Relaxed crystal structures

RbNaCdO2 (C2/c), relaxed in r2SCAN:
{"group": "C2/c", "cell": {"a": 7.401, "b": 10.081, "c": 6.077, "beta": 127.62}, "sites": [["Rb", "4e", 0, 0.1378, 0.25], ["Na", "4e", 0, 0.775, 0.25], ["Cd", "4e", 0, 0.4933, 0.25], ["O", "8f", 0.18, 0.3783, 0.1304]]}

Rb3NaO (Pm-3m), relaxed in r2SCAN:
{"group": "Pm-3m", "cell": {"a": 5.841}, "sites": [["Na", "1a", 0, 0, 0], ["O", "1b", 0.5, 0.5, 0.5], ["Rb", "3c", 0, 0.5, 0.5]]}

Rb3NaO (P63/mmc), relaxed in r2SCAN:
{"group": "P6_3/mmc", "cell": {"a": 8.958, "c": 7.236}, "sites": [["O", "2a", 0, 0, 0], ["Na", "2d", "1/3", "2/3", 0.75], ["Rb", "6h", 0.1312, 0.2624, 0.25]]}

Rb2CdO2 (Ibam), relaxed in r2SCAN:
{"group": "Ibam", "cell": {"a": 6.484, "b": 10.872, "c": 6.038}, "sites": [["Cd", "4a", 0, 0, 0.25], ["O", "8j", 0.1961, 0.0959, 0], ["Rb", "8j", 0.1236, 0.3466, 0]]}
